Relaxed surfaces of Hg2OCl2 (P-1)

Miller indices refer to the conventional cell with roughly a = 3.9 Å, b = 7.0 Å, c = 8.9 Å, alpha = 81.2°, beta = 97.6°, gamma = 99.2°. A slab's termination, or an adsorbate's site, needn't be the most stable one. Unless it was free, the lattice is the bulk crystal's, which may come from another functional.

A (001) slab (8 Cl, 8 Hg and 4 O atoms), relaxed in r2SCAN+rVV10:
20
Lattice="3.8637 0 0 -1.1181 6.8821 0 0 0 32.0329" pbc="T T F"
Cl -0.954 6.266 7.243
Hg 0.525 6.413 8.987
Cl 0.427 3.359 10.141
O 1.936 6.554 10.469
Hg 2.099 4.519 11.648
Hg 2.65 1.121 11.804
O 2.225 2.62 13.073
Cl -0.058 5.664 13.162
Hg -0.207 2.951 14.523
Cl 2.957 0.173 15.754
Cl 1.245 3.421 16.279
Hg 0.546 0.643 17.51
Cl -0.721 4.812 18.871
O 1.977 0.974 18.96
Hg 1.552 2.473 20.229
Hg 0.986 5.957 20.385
O 1.148 3.922 21.564
Cl 3.776 0.235 21.892
Hg 2.559 4.063 23.046
Cl 0.175 4.21 24.79

A (01-2) slab (16 Cl, 16 Hg and 8 O atoms), relaxed in r2SCAN+rVV10 with the first 21 atoms held:
40
Lattice="3.8637 0 0 -0.4524 17.343 0 0 0 30.2138" pbc="T T F"
Hg 2.852 14.374 11.627
Hg 3.254 8.493 11.82
Cl 1.165 16.116 12.334
Cl 1.466 4.215 12.703
O 1.858 9.484 12.956
Hg 2.293 11.406 13.367
O 2.728 13.327 13.777
Cl 3.573 1.253 14.03
Cl 3.422 6.695 14.4
Hg 1.333 14.318 14.913
Hg 1.734 8.437 15.107
Hg 2.136 2.556 15.301
Cl 0.046 10.179 15.814
Cl -0.105 15.621 16.183
O 0.74 3.547 16.436
Hg 1.175 5.468 16.847
O 1.61 7.39 17.258
Cl 2.002 12.659 17.51
Cl 2.304 0.757 17.88
Hg 0.214 8.381 18.393
Hg 0.616 2.5 18.587
Cl 1.989 13.444 7.004
Hg 0.518 14.529 8.392
O 2.968 15.495 9.517
Hg 0.002 0.062 9.983
O 0.472 1.926 10.41
Cl 0.853 7.373 10.452
Cl 0.609 12.599 10.873
Hg 2.874 2.87 11.446
Hg 0.56 13.972 18.752
Cl 2.837 4.278 19.325
Cl 2.604 9.514 19.743
O 2.998 14.968 19.819
Hg -0.394 16.869 20.236
O 0.5 1.436 20.692
Cl 0.503 12.328 21.656
Hg 2.946 2.332 21.872
Hg 2.802 14.03 22.086
Cl 1.474 15.855 22.779
Cl 1.473 3.362 23.296

A (010) slab (8 Cl, 8 Hg and 4 O atoms), relaxed in r2SCAN+rVV10 with the first 7 atoms held:
20
Lattice="3.8637 0 0 1.175 8.8514 0 0 0 26.8758" pbc="T T F"
Hg 3.921 7.92 11.413
Hg 1.017 4.905 12.748
O 3.486 6.41 12.67
Cl 2.455 3.101 12.987
Cl 0.499 0.235 13.889
Hg 3.361 7.454 14.822
Cl 1.185 5.822 15.755
Cl 2.076 1.153 7.015
Hg 4.752 8.497 8.004
Cl 2.288 6.801 8.831
Cl 4.216 3.883 9.813
Hg 1.792 2.087 10.13
O 3.217 0.621 10.241
Cl 3.082 2.93 16.586
Hg 0.681 1.148 16.866
O 3.269 8.509 16.992
Hg 2.775 6.973 18.195
O 2.257 5.45 19.343
Hg 3.7 4.041 19.444
Cl 1.204 2.198 19.807

A (01-1) slab (12 Cl, 12 Hg and 6 O atoms), relaxed in r2SCAN+rVV10 with the first 10 atoms held:
30
Lattice="3.8637 0 0 -1.5705 11.9248 0 0 0 28.4253" pbc="T T F"
Cl -0.291 2.408 12.131
Hg 2.136 4.024 12.966
O 1.61 9.219 13.427
Hg 1.175 7.262 13.595
O 0.74 5.304 13.763
Hg 0.214 10.499 14.224
Cl 0.348 0.19 15.059
Cl 2.304 3.057 15.958
Hg 0.616 4.93 16.126
Cl 2.792 6.803 16.294
Cl 0.805 7.269 6.944
Hg -0.656 8.709 7.981
O 0.522 1.921 8.485
Hg 0.012 0.024 8.636
O 1.815 9.996 8.764
Hg 2.938 3.16 9.17
Cl 1.536 4.848 9.915
Cl -0.412 7.721 10.883
Hg 1.726 9.595 11.103
Cl 0 11.464 11.312
Cl 0.937 9.612 17.207
Hg -0.496 11.263 17.975
O 0.485 4.537 18.459
Hg 0.08 2.567 18.565
O 3.514 0.613 18.698
Hg 2.93 5.771 19.281
Cl 1.459 7.219 20.292
Hg 3.297 0.342 21.132
Cl -0.578 10.508 21.209
Cl 1.964 2.286 21.285

A (10-1) slab (12 Cl, 12 Hg and 6 O atoms), relaxed in r2SCAN+rVV10:
30
Lattice="6.9724 0 0 0.7513 9.2202 0 0 0 23.9928" pbc="T T F"
Cl 6.273 4.209 6.963
Cl 3.591 7.412 7.001
O 1.374 1.251 8.062
Hg 6.199 6.187 8.13
Hg 3.428 0.033 8.349
Hg 6.91 0.009 8.639
Hg 1.446 3.105 8.864
O 6.209 7.957 9.167
Cl 4.38 1.961 9.478
Cl 1.887 5.248 9.61
Cl 5.359 5.137 10.792
Cl 2.801 8.391 10.848
O 0.852 2.413 11.426
Hg 5.593 7.31 11.632
Hg 2.867 1.177 11.996
Hg 6.353 1.177 11.996
Hg 0.891 4.264 12.361
O 5.633 9.161 12.567
Cl 3.684 3.183 13.145
Cl 1.125 6.438 13.201
Cl 4.597 6.326 14.383
Cl 1.353 0.393 14.515
O 7.248 3.618 14.825
Hg 5.038 8.47 15.129
Hg 5.795 2.345 15.354
Hg 2.305 2.322 15.644
O 4.359 1.103 15.931
Hg 7.257 5.387 15.863
Cl 2.893 4.162 16.992
Cl 7.184 7.366 17.03

A (02-1) slab (16 Cl, 16 Hg and 8 O atoms), relaxed in r2SCAN+rVV10:
40
Lattice="3.8637 0 0 -0.3955 19.8427 0 0 0 24.5889" pbc="T T F"
Cl 1.976 0.261 7.317
O 1.771 10.175 7.253
Cl 3.738 3.484 7.43
Hg 0.285 11.521 7.556
Hg 3.124 18.377 7.726
Cl 2.739 13.357 7.764
Hg 1.296 8.379 7.912
Cl 0.664 16.495 7.921
Hg 2.25 5.107 8.101
O 0.835 6.531 8.551
O 2.845 18.54 10.178
Hg 1.814 0.108 10.58
Cl 2.869 8.595 10.645
Cl 0.921 11.614 10.579
Hg 2.344 16.677 10.712
Cl 0.369 1.888 10.927
Hg 0.701 6.749 10.932
Hg 3.303 13.387 10.861
Cl 2.374 4.866 11.139
O 1.862 14.807 11.275
O 0.545 6.912 13.314
Cl 0.033 16.853 13.45
Hg 2.968 8.332 13.728
Hg 1.706 14.97 13.657
Cl 2.038 19.831 13.662
Hg 0.063 5.042 13.877
Cl 3.402 13.125 13.944
Hg 0.988 1.769 14.009
Cl 1.486 10.106 14.01
O 3.426 3.179 14.411
O 1.572 15.188 16.038
Hg 0.157 16.613 16.488
Cl 1.743 5.224 16.668
Hg 1.111 13.34 16.677
Cl 3.532 8.362 16.825
Hg 3.146 3.342 16.863
Hg 2.122 10.198 17.033
Cl 2.532 18.235 17.159
Cl 0.827 1.616 17.272
O 0.636 11.544 17.336

A (10-2) slab (16 Cl, 16 Hg and 8 O atoms), relaxed in r2SCAN+rVV10:
40
Lattice="6.9724 0 0 0.1317 11.012 0 0 0 25.1684" pbc="T T F"
Cl 2.233 0.089 7.329
O 0.726 3.304 7.356
Hg 0.847 5.301 7.544
Cl 1.249 7.547 7.458
Hg 2.822 2.259 8.038
Hg 6.285 2.306 8.338
Cl 3.788 4.459 8.419
Cl 4.812 8.004 8.597
Hg 4.875 10.282 8.933
O 4.827 1.297 9.263
O 0.257 5.578 10.167
Hg 0.312 7.637 10.355
Cl 0.64 9.935 10.486
Cl 1.463 2.319 10.616
Hg 2.255 4.611 11.116
Hg 5.733 4.636 11.12
Cl 3.137 6.886 11.555
Hg 4.212 1.616 11.812
Cl 4.08 10.293 11.763
O 4.245 3.681 12.067
O 6.602 7.851 13.102
Cl 6.766 1.239 13.405
Hg 6.635 9.915 13.356
Cl 0.737 4.646 13.613
Hg 5.114 6.896 14.048
Hg 1.619 6.921 14.053
Cl 2.411 9.212 14.552
Cl 3.234 1.597 14.683
Hg 3.562 3.894 14.813
O 3.617 5.953 15.001
O 6.02 10.235 15.906
Hg 5.972 1.25 16.235
Cl 6.035 3.528 16.571
Cl 0.086 7.073 16.75
Hg 4.562 9.226 16.83
Hg 1.053 9.273 17.13
Hg 3.027 6.23 17.625
Cl 2.626 3.985 17.711
Cl 1.51 0.431 17.84
O 3.148 8.227 17.813

A (021) slab (16 Cl, 16 Hg and 8 O atoms), relaxed in r2SCAN+rVV10:
40
Lattice="3.8637 0 0 1.2319 18.1046 0 0 0 30.6881" pbc="T T F"
Cl 4.323 14.815 7.105
Hg 1.888 13.289 8.037
O 3.3 12.028 8.73
Cl 0.961 3.775 8.893
Hg 2.459 2.713 10.353
Cl 3.158 7.382 10.465
Hg 2.761 11.275 10.462
Hg 0.7 5.787 11.414
Cl 3.859 1.442 11.744
O 2.117 4.465 12.07
Cl 4.423 13.665 12.117
O 2.254 10.559 12.271
Hg 3.684 9.254 12.982
Hg 2.258 12.555 13.6
Hg 1.63 3.445 13.728
Cl 3.132 17.197 13.725
Cl 1.279 7.634 13.791
Hg 4.57 15.622 14.645
Cl 3.936 11.394 15.11
O 2.135 14.282 15.268
O 1.177 2.444 15.42
Cl 3.239 5.332 15.578
Hg 2.605 1.105 16.043
Cl 2.032 9.092 16.898
Hg 1.681 13.281 16.96
Cl 1.411 17.634 16.963
Hg 1.054 4.171 17.088
Hg 3.492 7.472 17.706
O 1.057 6.168 18.417
Cl 2.752 3.061 18.571
O 1.194 12.262 18.618
Cl 3.316 15.285 18.944
Hg 2.612 10.94 19.274
Hg 0.551 5.452 20.226
Cl 4.018 9.344 20.224
Hg 4.717 14.014 20.335
Cl 2.35 12.952 21.795
O 3.876 4.699 21.958
Hg 1.424 3.437 22.651
Cl 2.852 1.912 23.583

A (011) slab (12 Cl, 12 Hg and 6 O atoms), relaxed in r2SCAN+rVV10 with the first 20 atoms held:
30
Lattice="3.8637 0 0 0.0569 10.451 0 0 0 34.6873" pbc="T T F"
Cl 3.244 9.986 12.523
Cl 1.918 3.403 12.845
O 1.193 7.162 13.345
Hg 3.355 2.192 14.203
Hg 1.068 9.358 14.295
Hg 2.588 6.072 14.386
O 0.887 1.102 15.244
Cl 0.161 4.862 15.744
Cl 2.756 8.73 16.067
Hg 0.452 0.778 17.182
Cl 2.069 3.278 18.298
Cl 0.8 7.146 18.62
O 0.018 0.455 19.12
Hg 2.237 5.936 19.978
Hg 3.757 2.65 20.07
Hg 1.47 9.815 20.162
O 3.633 4.845 21.02
Cl 2.907 8.605 21.52
Cl 1.581 2.022 21.842
Hg 3.198 4.522 22.958
Cl 3.488 8.381 6.536
Hg 1.066 7.9 8.244
O 2.497 7.497 9.603
Hg 1.808 7.345 11.437
Cl 1.019 7.037 24.229
O 2.731 4.081 24.847
Hg 0.267 2.921 25.766
Hg 2.405 6.255 25.961
Cl 1.727 1.522 26.844
Cl 0.062 5.663 27.646

A (100) slab (12 Cl, 12 Hg and 6 O atoms), relaxed in r2SCAN+rVV10:
30
Lattice="6.9724 0 0 1.3709 8.8232 0 0 0 28.1319" pbc="T T F"
Cl 6.68 4.678 6.812
Cl 3.34 7.054 8.507
Hg 6.441 5.9 8.69
Hg 4.167 8.341 10.297
O 6.293 7.019 10.389
O 0.845 0.93 10.535
Hg 7.725 8.414 10.492
Cl 5.539 3.786 10.7
Cl 3.782 0.859 12.075
Hg 0.889 2.224 12.073
Cl 2.736 6.602 12.256
Hg 5.646 5.375 12.395
Cl 1.173 3.865 13.669
O 5.636 6.62 14.036
O 0.229 0.53 14.096
Hg 3.618 7.987 14.066
Hg 7.104 7.987 14.066
Cl 4.692 3.286 14.463
Hg 7.191 1.775 15.737
Cl 3.129 0.549 15.875
Hg 4.976 4.926 16.059
Cl 2.083 6.291 16.057
Cl 7.299 3.364 17.431
O 5.02 6.221 17.597
Hg 6.483 7.56 17.64
O 6.545 0.131 17.742
Hg 3.069 7.632 17.835
Hg 6.396 1.25 19.442
Cl 2.525 0.096 19.624
Cl 6.157 2.472 21.32

A (-111) slab (12 Cl, 12 Hg and 6 O atoms), relaxed in r2SCAN+rVV10 with the first 12 atoms held:
30
Lattice="7.4096 0 0 2.1089 9.0072 0 0 0 24.867" pbc="T T F"
O 4.049 2.713 10.564
Cl 7.541 2.939 10.809
Hg 4.827 4.426 11.387
Cl 2.029 5.881 11.452
Hg 2.863 1.636 11.783
Cl 5.806 6.398 12.113
Hg 3.008 7.853 12.178
Cl 5.595 0.333 12.757
O 1.677 0.56 13.001
Hg 7.284 2.045 13.53
O 5.481 3.531 14.058
Cl 1.564 3.757 14.303
O 2.755 1.91 7.192
Cl 8.474 5.242 7.59
Hg 3.587 3.538 7.96
Hg 1.736 0.826 8.47
Cl 4.737 5.464 8.543
Hg 1.92 7.049 8.72
Cl 6.681 8.558 9.118
O 2.673 8.707 9.664
Hg 5.992 1.198 10.083
Hg 6.202 5.23 14.917
Cl 3.346 6.669 14.953
Hg 4.262 2.404 15.203
Hg 4.406 8.628 15.549
Cl 7.05 7.093 15.944
O 3.072 1.291 16.342
Cl 7.037 1.441 16.546
Hg 1.395 2.876 17.129
Cl 2.993 4.345 17.89

A (-112) slab (16 Cl, 16 Hg and 8 O atoms), relaxed in r2SCAN+rVV10 with the first 11 atoms held:
40
Lattice="7.4096 0 0 3.5405 10.4281 0 0 0 26.3666" pbc="T T F"
Hg 0 0 11.752
Cl 8.007 5.83 13.036
Hg 8.986 7.932 13.059
Cl 6.272 9.527 13.106
Hg 4.421 0.971 13.261
O 2.617 2.547 13.261
O 9.764 9.822 13.261
Cl 6.11 2.843 13.415
Hg 3.395 4.438 13.462
Cl 4.375 6.539 13.485
Hg 1.432 1.942 14.77
Cl 3.072 5.837 7.113
Hg 4.903 7.228 7.234
Cl 6.861 8.507 7.194
O 3.399 9.192 7.437
Cl 2.158 2.354 7.463
Hg 0.885 0.466 7.61
Hg 9.64 8.567 8.926
Cl 6.81 3.917 9.653
Hg 7.729 5.987 10.056
Cl 4.94 7.559 10.218
O 1.203 0.628 10.275
Cl 4.645 0.838 10.261
Hg 6.552 9.405 10.27
O 8.434 7.879 10.391
Hg 2.009 2.516 10.484
Cl 3.081 4.58 10.519
O 3.901 4.552 16.103
Cl 9.3 7.801 16.086
Hg 10.389 9.86 16.091
Cl 4.174 1.102 16.171
O 7.649 1.321 16.246
Hg 5.795 2.938 16.219
Hg 4.689 6.423 16.403
Cl 7.299 4.736 16.721
Cl 5.571 8.514 16.819
Hg 2.824 3.837 17.647
Cl 6.365 0.129 19.007
Hg 0.602 1.721 18.952
O 1.978 3.101 19.258

A (010) slab (16 Cl, 16 Hg and 8 O atoms), relaxed in r2SCAN+rVV10:
40
Lattice="7.7273 0 0 1.175 8.8514 0 0 0 27.7776" pbc="T T F"
Cl 3.038 7.688 7.265
Hg 8.522 7.415 7.534
Cl 6.285 6.979 7.734
Cl 4.555 3.905 8.686
Cl 0.616 3.966 8.805
Hg 5.832 2.006 9.151
Hg 2.088 2.222 9.222
O 7.223 0.531 9.333
O 3.556 0.866 9.467
Hg 4.138 8.071 10.398
Hg 7.822 7.969 10.622
O 3.558 6.477 11.481
Hg 4.962 4.978 11.607
O 7.319 6.436 11.823
Cl 6.382 3.155 11.941
Hg 1.027 4.969 11.887
Cl 2.551 3.238 12.118
Cl 0.577 0.254 12.942
Cl 4.48 0.305 13.123
Hg 3.395 7.443 13.724
Hg 7.192 7.466 14.054
Cl 4.931 5.753 14.655
Cl 1.107 5.804 14.836
Cl 6.86 2.819 15.66
Cl 3.03 2.902 15.837
Hg 0.657 1.089 15.891
O 3.267 8.473 15.955
Hg 4.45 1.079 16.171
O 7.029 8.431 16.297
Hg 2.764 6.94 17.155
Hg 6.449 6.837 17.38
O 5.856 5.191 18.311
O 2.189 5.527 18.445
Hg 7.324 3.835 18.556
Hg 3.58 4.051 18.626
Cl 1.068 2.091 18.973
Cl 4.856 2.152 19.092
Cl 4.302 7.93 20.044
Hg 2.065 7.493 20.243
Cl 7.549 7.22 20.513

A (-112) slab (32 Cl, 32 Hg and 16 O atoms), relaxed in r2SCAN+rVV10:
80
Lattice="11.0128 0 0 -4.7643 14.0324 0 0 0 26.2121" pbc="T T F"
Cl 3.88 1.149 6.298
Hg 1.767 1.923 6.754
Cl -0.396 2.732 7.098
O -1.407 6.442 7.246
Cl 2.604 4.98 7.319
O -3.769 13.67 7.435
Hg 0.439 5.773 7.477
Cl -0.288 11.183 7.492
Hg -2.136 12.528 7.6
Hg -2.342 7.024 8.868
Hg 6.14 14.027 9.049
Cl 6.451 10.914 9.475
Cl 3.374 8.153 9.62
Cl 5.623 1.126 9.683
Cl 8.583 4.011 9.879
Cl 2.06 2.185 10.114
Hg 5.627 7.974 10.076
Hg 7.858 0.994 10.219
Hg -0.208 3.172 10.171
Cl 5.208 4.886 10.235
O 0.849 5.377 10.205
Cl 2.806 11.915 10.155
Hg 2.902 5.246 10.322
Cl -0.162 9.122 10.326
Hg -2.438 10.097 10.299
Hg 0.502 12.229 10.316
O -1.554 12.366 10.288
O 7.649 7.818 10.422
O 9.868 0.803 10.578
Hg -0.079 6.29 11.725
Hg -2.496 13.329 11.761
Cl -0.138 3.401 13.05
O 3.162 4.602 12.981
Hg 7.917 7.339 13
Cl 5.579 7.551 12.994
Cl 5.275 11.351 13.008
O 0.832 11.547 12.998
Hg 10.225 0.373 13.068
Cl 4.565 1.442 13.115
Hg 2.214 2.45 13.054
Cl -2.433 10.396 13.097
Hg 2.92 11.465 13.144
O 1.3 0.291 13.214
Cl 7.869 0.487 13.204
Cl 7.566 4.287 13.218
Hg 5.228 4.5 13.212
O -1.03 7.236 13.231
Cl 2.27 8.437 13.162
Hg -0.082 9.388 13.159
Hg 2.211 5.549 14.487
Hg -0.136 12.541 14.451
O 3.277 11.035 15.634
O 5.496 4.02 15.79
Hg 4.57 1.741 15.913
Cl 2.294 2.716 15.886
Hg -0.77 6.592 15.89
O -1.078 13.505 15.924
Hg -3.134 13.642 15.896
O 1.283 6.461 16.007
Cl 7.937 6.953 15.977
Hg 2.34 8.666 16.041
Hg 5.287 10.845 15.993
Hg 7.518 3.864 16.136
Cl 0.072 9.653 16.098
Cl 5.575 13.955 16.058
Cl 4.562 7.827 16.333
Cl -3.491 10.713 16.529
Cl -1.242 3.685 16.592
Cl 6.693 0.924 16.737
Hg 2.241 11.843 17.163
Hg 4.474 4.814 17.344
Hg -0.496 13.343 18.612
Cl 2.42 0.655 18.72
Hg 1.693 6.065 18.736
O 1.137 12.2 18.777
Cl -0.471 6.859 18.893
O 3.539 5.396 18.967
Cl 2.528 9.106 19.114
Hg 0.365 9.915 19.458
Cl -1.748 10.689 19.914

A (001) slab (12 Cl, 12 Hg and 6 O atoms), relaxed in r2SCAN+rVV10 with the first 12 atoms held:
30
Lattice="3.8637 0 0 -1.1181 6.8821 0 0 0 40.8029" pbc="T T F"
Cl 2.98 0.184 15.84
Cl 1.223 3.41 16.193
Hg 0.553 0.665 17.594
Cl -0.733 4.691 18.911
O 1.948 0.946 19.076
Hg 1.514 2.396 20.401
Hg 0.955 5.837 20.401
O 1.079 3.846 21.727
Cl 3.76 0.1 21.892
Hg 2.474 4.127 23.208
Cl 1.805 1.382 24.61
Cl 0.048 4.608 24.963
Cl 2.853 6.152 7.187
Hg 0.468 6.331 8.928
Cl 0.374 3.318 10.109
O 1.875 6.499 10.411
Hg 2.04 4.486 11.62
Hg 2.591 1.075 11.738
O 2.177 2.573 13.015
Cl -0.135 5.654 13.136
Hg -0.249 2.904 14.462
Hg 3.276 1.888 26.341
Cl 2.045 6.02 27.667
O 0.851 2.219 27.788
Hg 0.436 3.716 29.065
Hg 0.987 0.306 29.183
O 0.034 5.175 30.392
Cl 2.654 1.474 30.694
Hg 1.441 5.343 31.875
Cl 2.92 5.522 33.616
